Relaxed crystal structures

Zr3Cu4Si2 (P-62m), relaxed in PBE:
{"group": "P-62m", "cell": {"a": 6.378, "c": 3.996}, "sites": [["Zr", "3f", 0.4117, 0, 0], ["Cu", "1a", 0, 0, 0], ["Cu", "3g", 0.7529, 0, 0.5], ["Si", "2d", "1/3", "2/3", 0.5]]}

Sc2ZrCu2Si3 (Cmcm), relaxed in PBE:
{"group": "Cmcm", "cell": {"a": 3.97, "b": 9.938, "c": 13.204}, "sites": [["Sc", "8f", 0, 0.424, 0.1168], ["Zr", "4c", 0, 0.1377, 0.25], ["Cu", "8f", 0, 0.7163, 0.0913], ["Si", "8f", 0, 0.108, 0.0421], ["Si", "4c", 0, 0.8434, 0.25]]}

Ti3Cu2Si3 (Cmcm), relaxed in PBE:
{"group": "Cmcm", "cell": {"a": 3.719, "b": 9.73, "c": 12.588}, "sites": [["Ti", "8f", 0, 0.4372, 0.1176], ["Ti", "4c", 0, 0.135, 0.25], ["Cu", "8f", 0, 0.7245, 0.0964], ["Si", "8f", 0, 0.1072, 0.0422], ["Si", "4c", 0, 0.8589, 0.25]]}

ScTi2Cu2Si3 (Cmcm), relaxed in PBE:
{"group": "Cmcm", "cell": {"a": 3.677, "b": 10.122, "c": 12.817}, "sites": [["Ti", "8f", 0, 0.4405, 0.1171], ["Sc", "4c", 0, 0.1407, 0.25], ["Cu", "8f", 0, 0.7292, 0.091], ["Si", "8f", 0, 0.1036, 0.0397], ["Si", "4c", 0, 0.8629, 0.25]]}

Sc2TiCu2Si3 (Cmcm), relaxed in PBE:
{"group": "Cmcm", "cell": {"a": 3.993, "b": 9.691, "c": 12.9}, "sites": [["Sc", "8f", 0, 0.4207, 0.1173], ["Ti", "4c", 0, 0.1392, 0.25], ["Cu", "8f", 0, 0.713, 0.0937], ["Si", "8f", 0, 0.1082, 0.0461], ["Si", "4c", 0, 0.8425, 0.25]]}

ScCu2Si2 (I4/mmm), relaxed in PBE:
{"group": "I4/mmm", "cell": {"a": 3.823, "c": 10.116}, "sites": [["Sc", "2a", 0, 0, 0], ["Cu", "4d", 0, 0.5, 0.25], ["Si", "4e", 0, 0, 0.387]]}

ScCuSi (P4/nmm), relaxed in PBE:
{"group": "P4/nmm", "origin": 2, "cell": {"a": 3.872, "c": 6.445}, "sites": [["Sc", "2c", 0.25, 0.25, 0.6729], ["Cu", "2a", 0.75, 0.25, 0], ["Si", "2c", 0.25, 0.25, 0.2372]]}

Sc2ZrCu2Si3 (Cmcm), relaxed in PBE:
{"group": "Cmcm", "cell": {"a": 3.85, "b": 35.882, "c": 3.817}, "sites": [["Sc", "4c", 0, 0.2809, 0.25], ["Sc", "4c", 0, 0.0995, 0.25], ["Zr", "4c", 0, 0.4616, 0.25], ["Cu", "4c", 0, 0.6595, 0.25], ["Cu", "4c", 0, 0.8406, 0.25], ["Si", "4c", 0, 0.2024, 0.25], ["Si", "4c", 0, 0.3834, 0.25], ["Si", "4c", 0, 0.0232, 0.25]]}

TiCuSi (P4/nmm), relaxed in PBE:
{"group": "P4/nmm", "origin": 2, "cell": {"a": 3.595, "c": 6.498}, "sites": [["Ti", "2c", 0.25, 0.25, 0.6453], ["Cu", "2a", 0.75, 0.25, 0], ["Si", "2c", 0.25, 0.25, 0.2502]]}

Ti3Cu2Si3 (Cmcm), relaxed in PBE:
{"group": "Cmcm", "cell": {"a": 3.575, "b": 35.475, "c": 3.592}, "sites": [["Ti", "4c", 0, 0.2762, 0.25], ["Ti", "4c", 0, 0.0937, 0.25], ["Ti", "4c", 0, 0.4613, 0.25], ["Cu", "4c", 0, 0.658, 0.25], ["Cu", "4c", 0, 0.8418, 0.25], ["Si", "4c", 0, 0.204, 0.25], ["Si", "4c", 0, 0.3881, 0.25], ["Si", "4c", 0, 0.0222, 0.25]]}
